Relaxed structures from a DFT study of AlHMe2 adsorbed on bare Co(0001)

They can include metastable forms and reference structures, such as a clean host or a free molecule. Learned potentials proposed many of the starting structures, and made any amorphous part.

A slab (AlC2Co64H7, net moment 115.4 μB), relaxed in r2SCAN+rVV10 with the first 32 atoms held:
74
Lattice="9.8533 0 0 -4.9267 8.5332 0 0 0 27" pbc="T T F"
Co 0 1.422 5
Co 2.463 1.422 5
Co 4.927 1.422 5
Co 7.39 1.422 5
Co -1.232 3.555 5
Co 1.232 3.555 5
Co 3.695 3.555 5
Co 6.158 3.555 5
Co -2.463 5.689 5
Co 0 5.689 5
Co 2.463 5.689 5
Co 4.927 5.689 5
Co -3.695 7.822 5
Co -1.232 7.822 5
Co 1.232 7.822 5
Co 3.695 7.822 5
Co 1.232 0.711 7.001
Co 3.695 0.711 7.001
Co 6.158 0.711 7.001
Co 8.622 0.711 7.001
Co 0 2.844 7.001
Co 2.463 2.844 7.001
Co 4.927 2.844 7.001
Co 7.39 2.844 7.001
Co -1.232 4.978 7.001
Co 1.232 4.978 7.001
Co 3.695 4.978 7.001
Co 6.158 4.978 7.001
Co -2.463 7.111 7.001
Co 0 7.111 7.001
Co 2.463 7.111 7.001
Co 4.927 7.111 7.001
Co 3.663 3.578 9.042
Co -0.015 1.44 9.102
Co 2.405 1.43 9.087
Co 4.88 1.443 9.06
Co 7.352 1.448 9.066
Co -1.281 3.577 9.058
Co 1.181 3.579 9.054
Co 6.12 3.57 9.073
Co -2.504 5.707 9.058
Co -0.043 5.708 9.07
Co 2.415 5.709 9.062
Co 4.887 5.708 9.051
Co -1.269 7.845 9.055
Co 1.19 7.844 9.054
Co 3.649 7.847 9.052
Co -3.736 7.863 9.094
Co 3.666 0.738 10.993
Co 6.124 0.731 10.977
Co 8.583 0.725 10.985
Co -0.04 2.882 11.035
Co 2.438 2.878 10.957
Co 4.882 2.861 10.987
Co 7.355 2.859 11.028
Co -1.265 4.995 11.02
Co 1.211 4.982 11.003
Co 3.655 4.98 10.981
Co 6.111 4.997 10.983
Co -2.482 7.111 10.961
Co -0.036 7.122 10.976
Co 2.423 7.128 10.978
Co 4.876 7.112 10.964
Co 1.199 0.708 11.184
H -1.227 3.548 12.058
Al 1.28 2.299 13.075
H -3.809 7.949 13.051
C 1.154 0.357 13.619
H 0.246 0.359 14.233
H 2.031 0.262 14.271
H 1.348 4.507 14.388
C 1.401 3.449 14.648
H 2.347 3.279 15.171
H 0.593 3.229 15.352

A slab (AlC2Co64H7, net moment 115.4 μB), relaxed in r2SCAN+rVV10 with the first 32 atoms held:
74
Lattice="9.8533 0 0 -4.9267 8.5332 0 0 0 27" pbc="T T F"
Co 0 1.422 5
Co 2.463 1.422 5
Co 4.927 1.422 5
Co 7.39 1.422 5
Co -1.232 3.555 5
Co 1.232 3.555 5
Co 3.695 3.555 5
Co 6.158 3.555 5
Co -2.463 5.689 5
Co 0 5.689 5
Co 2.463 5.689 5
Co 4.927 5.689 5
Co -3.695 7.822 5
Co -1.232 7.822 5
Co 1.232 7.822 5
Co 3.695 7.822 5
Co 1.232 0.711 7.001
Co 3.695 0.711 7.001
Co 6.158 0.711 7.001
Co 8.622 0.711 7.001
Co 0 2.844 7.001
Co 2.463 2.844 7.001
Co 4.927 2.844 7.001
Co 7.39 2.844 7.001
Co -1.232 4.978 7.001
Co 1.232 4.978 7.001
Co 3.695 4.978 7.001
Co 6.158 4.978 7.001
Co -2.463 7.111 7.001
Co 0 7.111 7.001
Co 2.463 7.111 7.001
Co 4.927 7.111 7.001
Co 1.202 3.586 9.046
Co 6.113 3.583 9.048
Co -0.042 1.438 9.062
Co 2.425 1.443 9.056
Co 4.904 1.437 9.073
Co 7.353 1.428 9.088
Co -1.269 3.577 9.05
Co 3.657 3.581 9.055
Co -2.497 5.707 9.059
Co -0.045 5.718 9.069
Co 2.426 5.729 9.075
Co 4.895 5.716 9.06
Co -3.731 7.843 9.06
Co -1.26 7.842 9.056
Co 1.198 7.842 9.104
Co 3.648 7.839 9.091
Co 1.199 0.745 10.999
Co 3.638 0.746 10.956
Co -0.01 2.879 10.985
Co 2.43 2.872 10.985
Co 4.902 2.867 10.979
Co 7.331 2.874 10.981
Co -1.264 4.964 11.015
Co 1.203 4.971 10.969
Co 3.665 4.992 10.975
Co 6.129 4.993 10.979
Co -2.5 7.121 10.956
Co -0.048 7.118 11.031
Co 4.905 7.128 11.013
Co 6.121 0.749 11.095
Co 8.62 0.752 11.072
Co 2.43 7.13 11.122
H 3.768 7.895 12.059
C 1.037 7.78 12.716
Al -1.255 2.373 12.944
H 0.1 7.292 13.06
H 5.947 0.262 13.154
H 1.858 7.239 13.212
C -1.306 2.313 14.887
H 8.456 1.283 15.241
H -0.393 2.734 15.315
H 7.698 2.881 15.274

A slab (AlC2Co64H7, net moment 115.2 μB), relaxed in r2SCAN+rVV10 with the first 32 atoms held:
74
Lattice="9.8533 0 0 -4.9267 8.5332 0 0 0 27" pbc="T T F"
Co 0 1.422 5
Co 2.463 1.422 5
Co 4.927 1.422 5
Co 7.39 1.422 5
Co -1.232 3.555 5
Co 1.232 3.555 5
Co 3.695 3.555 5
Co 6.158 3.555 5
Co -2.463 5.689 5
Co 0 5.689 5
Co 2.463 5.689 5
Co 4.927 5.689 5
Co -3.695 7.822 5
Co -1.232 7.822 5
Co 1.232 7.822 5
Co 3.695 7.822 5
Co 1.232 0.711 7.001
Co 3.695 0.711 7.001
Co 6.158 0.711 7.001
Co 8.622 0.711 7.001
Co 0 2.844 7.001
Co 2.463 2.844 7.001
Co 4.927 2.844 7.001
Co 7.39 2.844 7.001
Co -1.232 4.978 7.001
Co 1.232 4.978 7.001
Co 3.695 4.978 7.001
Co 6.158 4.978 7.001
Co -2.463 7.111 7.001
Co 0 7.111 7.001
Co 2.463 7.111 7.001
Co 4.927 7.111 7.001
Co 4.894 1.433 9.046
Co -2.496 5.713 9.049
Co -0.043 1.441 9.054
Co 2.425 1.448 9.056
Co 7.362 1.446 9.069
Co -1.275 3.576 9.058
Co 1.194 3.576 9.06
Co 3.657 3.586 9.062
Co 6.122 3.578 9.051
Co -0.037 5.705 9.059
Co 2.427 5.722 9.086
Co 4.875 5.72 9.091
Co -3.747 7.835 9.072
Co -1.269 7.844 9.053
Co 1.209 7.836 9.077
Co 3.656 7.842 9.103
Co 1.229 0.744 10.955
Co 3.671 0.728 10.984
Co 6.106 0.742 10.967
Co 8.59 0.749 11.027
Co 4.9 2.836 10.984
Co -0.033 2.872 10.958
Co 2.45 2.86 11.003
Co 7.337 2.879 11.007
Co -1.269 4.996 10.978
Co 1.192 4.992 11.008
Co 6.145 5.013 10.985
Co -2.495 7.122 10.976
Co -0.039 7.132 10.975
Co 3.663 4.962 11.07
Co 2.428 7.132 11.114
Co 4.917 7.126 11.101
H 2.432 5.581 12.06
C 3.711 8.022 12.711
Al 5.035 4.182 12.943
H 8.67 0.538 13.07
H 4.592 7.527 13.159
H 2.822 7.569 13.182
C 5.037 4.238 14.887
H 4.602 3.327 15.305
H 6.054 4.337 15.274
H 4.454 5.087 15.252

A slab (AlC2Co64H7, net moment 115.4 μB), relaxed in r2SCAN+rVV10 with the first 32 atoms held:
74
Lattice="9.8533 0 0 -4.9267 8.5332 0 0 0 27" pbc="T T F"
Co 0 1.422 5
Co 2.463 1.422 5
Co 4.927 1.422 5
Co 7.39 1.422 5
Co -1.232 3.555 5
Co 1.232 3.555 5
Co 3.695 3.555 5
Co 6.158 3.555 5
Co -2.463 5.689 5
Co 0 5.689 5
Co 2.463 5.689 5
Co 4.927 5.689 5
Co -3.695 7.822 5
Co -1.232 7.822 5
Co 1.232 7.822 5
Co 3.695 7.822 5
Co 1.232 0.711 7.001
Co 3.695 0.711 7.001
Co 6.158 0.711 7.001
Co 8.622 0.711 7.001
Co 0 2.844 7.001
Co 2.463 2.844 7.001
Co 4.927 2.844 7.001
Co 7.39 2.844 7.001
Co -1.232 4.978 7.001
Co 1.232 4.978 7.001
Co 3.695 4.978 7.001
Co 6.158 4.978 7.001
Co -2.463 7.111 7.001
Co 0 7.111 7.001
Co 2.463 7.111 7.001
Co 4.927 7.111 7.001
Co 4.892 5.704 9.041
Co -0.023 1.426 9.102
Co 2.407 1.437 9.094
Co 4.891 1.448 9.058
Co 7.348 1.453 9.059
Co -1.272 3.575 9.066
Co 1.188 3.583 9.053
Co 3.659 3.579 9.051
Co 6.128 3.581 9.073
Co -2.504 5.718 9.06
Co -0.04 5.714 9.054
Co 2.422 5.72 9.062
Co -1.269 7.842 9.055
Co 1.194 7.849 9.07
Co -3.73 7.868 9.086
Co 3.65 7.854 9.054
Co 3.687 0.727 10.961
Co 6.128 0.731 11.021
Co 8.571 0.725 11.038
Co -0.031 2.87 10.984
Co 2.437 2.887 10.964
Co 4.887 2.875 10.982
Co 7.361 2.867 11.028
Co -1.266 4.998 10.977
Co 1.198 5.004 10.978
Co 3.674 5.011 10.981
Co 6.123 5.007 10.987
Co -2.501 7.122 10.993
Co -0.027 7.137 10.976
Co 2.45 7.126 11.003
Co 4.886 7.115 10.955
Co 1.218 0.741 11.185
H 7.402 1.422 12.058
H 2.287 1.474 13.055
Al 4.818 8.393 13.075
C 1.498 0.958 13.62
H 1.029 1.733 14.238
H 2.026 0.25 14.27
H 2.966 7.192 14.393
C 3.904 7.688 14.649
H 4.541 6.959 15.158
H 3.686 8.488 15.363

A slab (AlC2Co64H7, net moment 115.3 μB), relaxed in r2SCAN+rVV10 with the first 32 atoms held:
74
Lattice="9.8533 0 0 -4.9267 8.5332 0 0 0 27" pbc="T T F"
Co 0 1.422 5
Co 2.463 1.422 5
Co 4.927 1.422 5
Co 7.39 1.422 5
Co -1.232 3.555 5
Co 1.232 3.555 5
Co 3.695 3.555 5
Co 6.158 3.555 5
Co -2.463 5.689 5
Co 0 5.689 5
Co 2.463 5.689 5
Co 4.927 5.689 5
Co -3.695 7.822 5
Co -1.232 7.822 5
Co 1.232 7.822 5
Co 3.695 7.822 5
Co 1.232 0.711 7.001
Co 3.695 0.711 7.001
Co 6.158 0.711 7.001
Co 8.622 0.711 7.001
Co 0 2.844 7.001
Co 2.463 2.844 7.001
Co 4.927 2.844 7.001
Co 7.39 2.844 7.001
Co -1.232 4.978 7.001
Co 1.232 4.978 7.001
Co 3.695 4.978 7.001
Co 6.158 4.978 7.001
Co -2.463 7.111 7.001
Co 0 7.111 7.001
Co 2.463 7.111 7.001
Co 4.927 7.111 7.001
Co -0.049 1.454 9.042
Co -3.739 7.838 9.047
Co 1.193 7.845 9.05
Co 2.447 1.445 9.088
Co 4.869 1.439 9.09
Co 7.347 1.45 9.053
Co -1.269 3.58 9.069
Co 1.186 3.578 9.064
Co 3.657 3.583 9.066
Co 6.115 3.58 9.056
Co -2.503 5.717 9.061
Co -0.038 5.709 9.061
Co 2.423 5.711 9.069
Co 4.88 5.71 9.07
Co 3.654 7.845 9.059
Co -1.277 7.863 9.091
Co 1.178 0.732 10.958
Co 6.146 0.734 10.962
Co 8.603 0.734 10.976
Co -0.031 2.847 10.998
Co 2.418 2.877 11.033
Co 4.899 2.873 10.979
Co 7.357 2.872 10.984
Co -1.266 5.002 10.985
Co 1.196 4.993 11.017
Co 3.663 4.995 11.027
Co 6.119 5.004 10.983
Co -2.517 7.139 10.995
Co -0.028 7.112 10.96
Co 2.433 7.143 10.979
Co 4.897 7.138 10.99
Co 3.671 0.73 11.155
H 2.427 4.25 12.03
H 4.803 0.191 13.065
Al 2.221 1.394 13.099
C 3.974 0.593 13.666
H 4.416 1.383 14.286
H 0.203 2.409 14.331
H -1.271 8.299 14.311
C 1.115 1.887 14.628
H 0.822 0.994 15.189
H 1.671 2.535 15.313

A slab (AlC2Co64H7, net moment 115.2 μB), relaxed in r2SCAN+rVV10 with the first 32 atoms held:
74
Lattice="9.8533 0 0 -4.9267 8.5332 0 0 0 27" pbc="T T F"
Co 0 1.422 5
Co 2.463 1.422 5
Co 4.927 1.422 5
Co 7.39 1.422 5
Co -1.232 3.555 5
Co 1.232 3.555 5
Co 3.695 3.555 5
Co 6.158 3.555 5
Co -2.463 5.689 5
Co 0 5.689 5
Co 2.463 5.689 5
Co 4.927 5.689 5
Co -3.695 7.822 5
Co -1.232 7.822 5
Co 1.232 7.822 5
Co 3.695 7.822 5
Co 1.232 0.711 7.001
Co 3.695 0.711 7.001
Co 6.158 0.711 7.001
Co 8.622 0.711 7.001
Co 0 2.844 7.001
Co 2.463 2.844 7.001
Co 4.927 2.844 7.001
Co 7.39 2.844 7.001
Co -1.232 4.978 7.001
Co 1.232 4.978 7.001
Co 3.695 4.978 7.001
Co 6.158 4.978 7.001
Co -2.463 7.111 7.001
Co 0 7.111 7.001
Co 2.463 7.111 7.001
Co 4.927 7.111 7.001
Co 4.89 1.454 9.043
Co -1.273 7.839 9.048
Co 3.647 7.846 9.047
Co -0.026 1.441 9.086
Co 2.397 1.448 9.09
Co 7.348 1.452 9.053
Co -1.274 3.582 9.056
Co 1.185 3.587 9.063
Co 3.658 3.578 9.061
Co 6.111 3.582 9.069
Co -2.51 5.719 9.062
Co -0.038 5.713 9.071
Co 2.419 5.714 9.069
Co 4.88 5.711 9.06
Co 1.185 7.848 9.06
Co -3.735 7.866 9.091
Co 3.678 0.73 10.958
Co 6.107 0.735 10.978
Co 8.565 0.736 10.959
Co 4.885 2.846 10.999
Co -0.044 2.874 10.976
Co 2.438 2.882 11.028
Co 7.35 2.872 10.984
Co -1.266 5.006 10.982
Co 1.191 5 11.024
Co 3.659 4.993 11.015
Co 6.119 5.001 10.985
Co -2.484 7.141 10.993
Co -0.042 7.139 10.989
Co 2.422 7.145 10.978
Co 4.881 7.113 10.96
Co 1.186 0.732 11.159
H 2.412 4.251 12.026
H 0.069 0.162 13.047
Al 2.634 1.421 13.09
C 0.89 0.585 13.645
H 0.429 1.363 14.264
H 4.608 2.493 14.341
H -3.698 8.298 14.29
C 3.711 1.944 14.631
H 4.025 1.059 15.193
H 3.128 2.574 15.31

A slab (AlC2Co64H7, net moment 115.3 μB), relaxed in r2SCAN+rVV10 with the first 32 atoms held:
74
Lattice="9.8533 0 0 -4.9267 8.5332 0 0 0 27" pbc="T T F"
Co 0 1.422 5
Co 2.463 1.422 5
Co 4.927 1.422 5
Co 7.39 1.422 5
Co -1.232 3.555 5
Co 1.232 3.555 5
Co 3.695 3.555 5
Co 6.158 3.555 5
Co -2.463 5.689 5
Co 0 5.689 5
Co 2.463 5.689 5
Co 4.927 5.689 5
Co -3.695 7.822 5
Co -1.232 7.822 5
Co 1.232 7.822 5
Co 3.695 7.822 5
Co 1.232 0.711 7.001
Co 3.695 0.711 7.001
Co 6.158 0.711 7.001
Co 8.622 0.711 7.001
Co 0 2.844 7.001
Co 2.463 2.844 7.001
Co 4.927 2.844 7.001
Co 7.39 2.844 7.001
Co -1.232 4.978 7.001
Co 1.232 4.978 7.001
Co 3.695 4.978 7.001
Co 6.158 4.978 7.001
Co -2.463 7.111 7.001
Co 0 7.111 7.001
Co 2.463 7.111 7.001
Co 4.927 7.111 7.001
Co -0.038 1.44 9.059
Co 2.426 1.441 9.057
Co 4.888 1.446 9.053
Co 7.353 1.445 9.054
Co -1.267 3.58 9.053
Co 1.193 3.584 9.068
Co 3.651 3.592 9.063
Co 6.123 3.586 9.067
Co -2.504 5.713 9.069
Co -0.034 5.71 9.065
Co 2.426 5.712 9.08
Co 4.885 5.706 9.086
Co -3.735 7.842 9.06
Co -1.277 7.845 9.067
Co 1.203 7.836 9.065
Co 3.658 7.838 9.084
Co 1.196 0.747 10.977
Co 3.691 0.744 11.012
Co 6.131 0.717 11.001
Co 8.571 0.737 10.998
Co 2.439 2.834 10.969
Co -0.039 2.863 10.977
Co 4.876 2.881 10.986
Co 7.376 2.874 10.996
Co -1.254 4.983 10.977
Co 1.188 4.993 11.039
Co -2.486 7.124 11.018
Co 2.43 7.144 11.047
Co 4.915 7.148 11.004
Co -0.054 7.154 10.966
Co 3.659 4.981 11.056
Co 6.13 4.964 11.062
H 6.123 6.417 12.005
C 2.419 5.709 12.665
Al 6.101 2.193 12.933
H 1.518 5.207 13.074
H 3.285 5.197 13.123
H 2.41 6.735 13.085
C 6.099 2.179 14.877
H 5.421 1.414 15.262
H 7.1 1.973 15.266
H 5.778 3.146 15.274

A slab (AlC2Co64H7, net moment 102.8 μB), relaxed in rev-vdW-DF2 with the first 32 atoms held:
74
Lattice="9.8918 0 0 -4.9459 8.5665 0 0 0 27.1053" pbc="T T F"
Co 0 1.428 5.019
Co 2.473 1.428 5.019
Co 4.946 1.428 5.019
Co 7.419 1.428 5.019
Co -1.237 3.569 5.019
Co 1.237 3.569 5.019
Co 3.709 3.569 5.019
Co 6.182 3.569 5.019
Co -2.473 5.711 5.019
Co 0 5.711 5.019
Co 2.473 5.711 5.019
Co 4.946 5.711 5.019
Co -3.709 7.853 5.019
Co -1.237 7.853 5.019
Co 1.237 7.853 5.019
Co 3.709 7.853 5.019
Co 1.237 0.714 7.028
Co 3.709 0.714 7.028
Co 6.182 0.714 7.028
Co 8.656 0.714 7.028
Co 0 2.855 7.028
Co 2.473 2.855 7.028
Co 4.946 2.855 7.028
Co 7.419 2.855 7.028
Co -1.237 4.997 7.028
Co 1.237 4.997 7.028
Co 3.709 4.997 7.028
Co 6.182 4.997 7.028
Co -2.473 7.139 7.028
Co 0 7.139 7.028
Co 2.473 7.139 7.028
Co 4.946 7.139 7.028
Co 0.005 1.421 9.063
Co 2.476 1.421 9.061
Co 4.948 1.422 9.056
Co 7.424 1.423 9.053
Co -1.227 3.569 9.051
Co 1.239 3.574 9.073
Co 3.71 3.574 9.056
Co 6.188 3.572 9.056
Co -2.471 5.71 9.076
Co 0.007 5.705 9.071
Co 2.476 5.709 9.083
Co 4.948 5.704 9.085
Co -3.706 7.848 9.07
Co -1.238 7.849 9.069
Co 1.246 7.845 9.064
Co 3.71 7.845 9.08
Co 1.236 0.724 11.004
Co 3.729 0.726 11.027
Co 6.185 0.7 11.007
Co 8.64 0.722 11.016
Co 2.48 2.828 10.99
Co -0.005 2.853 11.003
Co 4.928 2.87 10.991
Co 7.444 2.866 10.995
Co -1.231 4.985 11.003
Co -2.461 7.141 11.037
Co -0.02 7.157 10.993
Co 4.963 7.155 11.02
Co 1.229 4.995 11.062
Co 3.703 4.982 11.058
Co 6.187 4.962 11.059
Co 2.471 7.145 11.062
H -3.697 6.423 12.011
C 2.466 5.71 12.66
Al 6.174 2.197 12.933
H 1.566 5.198 13.085
H 3.351 5.191 13.101
H 2.466 6.74 13.093
C 6.16 2.191 14.891
H 5.269 1.666 15.269
H 7.053 1.685 15.287
H 6.147 3.219 15.282

A slab (AlC2Co64H7, net moment 105.1 μB), relaxed in vdW-DF2 with the first 32 atoms held:
74
Lattice="10.2031 0 0 -5.1016 8.8362 0 0 0 27.9585" pbc="T T F"
Co 0 1.472 5.178
Co 2.55 1.472 5.178
Co 5.102 1.472 5.178
Co 7.652 1.472 5.178
Co -1.276 3.681 5.178
Co 1.276 3.681 5.178
Co 3.826 3.681 5.178
Co 6.377 3.681 5.178
Co -2.55 5.891 5.178
Co 0 5.891 5.178
Co 2.55 5.891 5.178
Co 5.102 5.891 5.178
Co -3.826 8.1 5.178
Co -1.276 8.1 5.178
Co 1.276 8.1 5.178
Co 3.826 8.1 5.178
Co 1.276 0.736 7.249
Co 3.826 0.736 7.249
Co 6.377 0.736 7.249
Co 8.928 0.736 7.249
Co 0 2.945 7.249
Co 2.55 2.945 7.249
Co 5.102 2.945 7.249
Co 7.652 2.945 7.249
Co -1.276 5.155 7.249
Co 1.276 5.155 7.249
Co 3.826 5.155 7.249
Co 6.377 5.155 7.249
Co -2.55 7.363 7.249
Co 0 7.363 7.249
Co 2.55 7.363 7.249
Co 5.102 7.363 7.249
Co 0.006 1.464 9.348
Co 2.555 1.465 9.344
Co 5.107 1.468 9.35
Co 7.656 1.468 9.347
Co -1.267 3.678 9.339
Co 1.28 3.689 9.365
Co 3.832 3.688 9.35
Co 6.385 3.682 9.355
Co -2.548 5.89 9.362
Co 0.011 5.883 9.361
Co 2.556 5.887 9.371
Co 5.103 5.881 9.377
Co -3.821 8.094 9.357
Co -1.276 8.094 9.356
Co 1.29 8.091 9.357
Co 3.827 8.089 9.374
Co 1.275 0.753 11.344
Co -0.003 2.942 11.344
Co 2.562 2.907 11.33
Co -1.261 5.138 11.341
Co -0.026 7.385 11.332
Co 3.847 0.744 11.365
Co 6.383 0.716 11.373
Co 8.915 0.739 11.355
Co 5.086 2.963 11.362
Co 7.68 2.957 11.366
Co 3.813 5.138 11.41
Co 6.382 5.116 11.403
Co 1.274 5.155 11.415
Co -2.532 7.365 11.388
Co 2.552 7.363 11.414
Co 5.125 7.386 11.367
H -3.816 6.623 12.338
C 2.548 5.89 13.17
Al 6.372 2.237 13.313
H 1.662 5.382 13.578
H 3.428 5.378 13.583
H 2.548 6.909 13.581
C 6.355 2.234 15.287
H 7.188 1.645 15.681
H 5.423 1.804 15.665
H 6.445 3.252 15.675

The free adsorbate (AlC2H7), relaxed in rev-vdW-DF2:
10
AlC2H7
Al -0.498 -0.368 -0.34
H -1.637 -1.182 -1.112
C -0.991 0.644 1.263
H -1.863 1.292 1.077
H -0.179 1.274 1.653
H -1.294 -0.041 2.073
C 1.335 -0.403 -1.03
H 2.078 -0.025 -0.313
H 1.638 -1.416 -1.337
H 1.411 0.224 -1.935

The free adsorbate (AlC2H7), relaxed in vdW-DF2:
10
AlC2H7
Al -0.504 -0.365 -0.346
H -1.63 -1.174 -1.114
C -0.999 0.652 1.267
H -1.885 1.27 1.095
H -0.201 1.301 1.636
H -1.262 -0.034 2.082
C 1.341 -0.41 -1.034
H 2.079 -0.056 -0.309
H 1.632 -1.415 -1.355
H 1.43 0.23 -1.92
